Relaxed structures: CaLaIr4P4

In CaLaIr4P4, a fraction x of the P atoms was replaced by As. Every composition used one cell of 20 atoms with 8 of these sites, and the atoms and the lattice relaxed.

CaLaIr4P4 (P4/mmm), relaxed in r2SCAN (VASP):
{"group": "P4/mmm", "cell": {"a": 3.969, "c": 10.808}, "sites": [["Ca", "1a", 0, 0, 0], ["Ir", "4i", 0, 0.5, 0.2306], ["La", "1d", 0.5, 0.5, 0.5], ["P", "2g", 0, 0, 0.353], ["P", "2h", 0.5, 0.5, 0.1098]]}

CaLaIr4P4 (P4/mmm), relaxed in PBEsol (Quantum ESPRESSO):
{"group": "P4/mmm", "cell": {"a": 3.948, "c": 10.573}, "sites": [["Ca", "1a", 0, 0, 0], ["Ir", "4i", 0, 0.5, 0.233], ["La", "1d", 0.5, 0.5, 0.5], ["P", "2g", 0, 0, 0.3595], ["P", "2h", 0.5, 0.5, 0.1095]]}

CaLaIr4AsP3 (Imm2), unstable to distortion according to a learned potential, relaxed in PBEsol (Quantum ESPRESSO):
{"group": "Imm2", "cell": {"a": 5.58, "b": 5.58, "c": 22.637}, "sites": [["As", "2a", 0, 0, 0.8093], ["As", "2b", 0, 0.5, 0.0563], ["Ca", "2a", 0, 0, 0.4972], ["Ca", "2a", 0, 0, 0.9991], ["Ir", "8e", 0.249, 0.2498, 0.3799], ["Ir", "8e", 0.2496, 0.2495, 0.1247], ["La", "2b", 0, 0.5, 0.2494], ["La", "2b", 0, 0.5, 0.7477], ["P", "2a", 0, 0, 0.1817], ["P", "2a", 0, 0, 0.3225], ["P", "2a", 0, 0, 0.6807], ["P", "2b", 0, 0.5, 0.4353], ["P", "2b", 0, 0.5, 0.5687], ["P", "2b", 0, 0.5, 0.9336]]}

Ca2La2Ir8As5P3 (Imm2), unstable to distortion according to a learned potential, relaxed in PBEsol (Quantum ESPRESSO):
{"group": "Imm2", "cell": {"a": 5.642, "b": 5.645, "c": 22.811}, "sites": [["As", "2a", 0, 0, 0.3138], ["As", "2a", 0, 0, 0.6877], ["As", "2a", 0, 0, 0.8156], ["As", "2b", 0, 0.5, 0.0568], ["As", "2b", 0, 0.5, 0.4432], ["Ca", "2a", 0, 0, 0.0001], ["Ca", "2a", 0, 0, 0.4991], ["Ir", "8e", 0.2486, 0.2487, 0.1218], ["Ir", "8e", 0.2494, 0.2487, 0.3803], ["La", "2b", 0, 0.5, 0.2487], ["La", "2b", 0, 0.5, 0.7481], ["P", "2a", 0, 0, 0.1772], ["P", "2b", 0, 0.5, 0.57], ["P", "2b", 0, 0.5, 0.931]]}

Ca2La2Ir8As7P (I4mm), unstable to distortion according to a learned potential, relaxed in PBEsol (Quantum ESPRESSO):
{"group": "I4mm", "cell": {"a": 5.68, "c": 23.083}, "sites": [["As", "2a", 0, 0, 0.0604], ["As", "2a", 0, 0, 0.4398], ["As", "2a", 0, 0, 0.5634], ["As", "4b", 0, 0.5, 0.1852], ["As", "4b", 0, 0.5, 0.3152], ["Ca", "4b", 0, 0.5, 0.4979], ["Ir", "8c", 0.2486, 0.2486, 0.8796], ["Ir", "8c", 0.2487, 0.2487, 0.1227], ["La", "2a", 0, 0, 0.2498], ["La", "2a", 0, 0, 0.7504], ["P", "2a", 0, 0, 0.9303]]}

CaLaIr4As4 (P4/mmm), relaxed in r2SCAN (VASP):
{"group": "P4/mmm", "cell": {"a": 4.044, "c": 11.836}, "sites": [["As", "2g", 0, 0, 0.3666], ["As", "2h", 0.5, 0.5, 0.1288], ["Ca", "1a", 0, 0, 0], ["Ir", "4i", 0, 0.5, 0.2465], ["La", "1d", 0.5, 0.5, 0.5]]}

CaLaIr4As4 (P4/mmm), relaxed in PBEsol (Quantum ESPRESSO):
{"group": "P4/mmm", "cell": {"a": 4.027, "c": 11.629}, "sites": [["As", "2g", 0, 0, 0.3706], ["As", "2h", 0.5, 0.5, 0.1268], ["Ca", "1a", 0, 0, 0], ["Ir", "4i", 0, 0.5, 0.2472], ["La", "1d", 0.5, 0.5, 0.5]]}
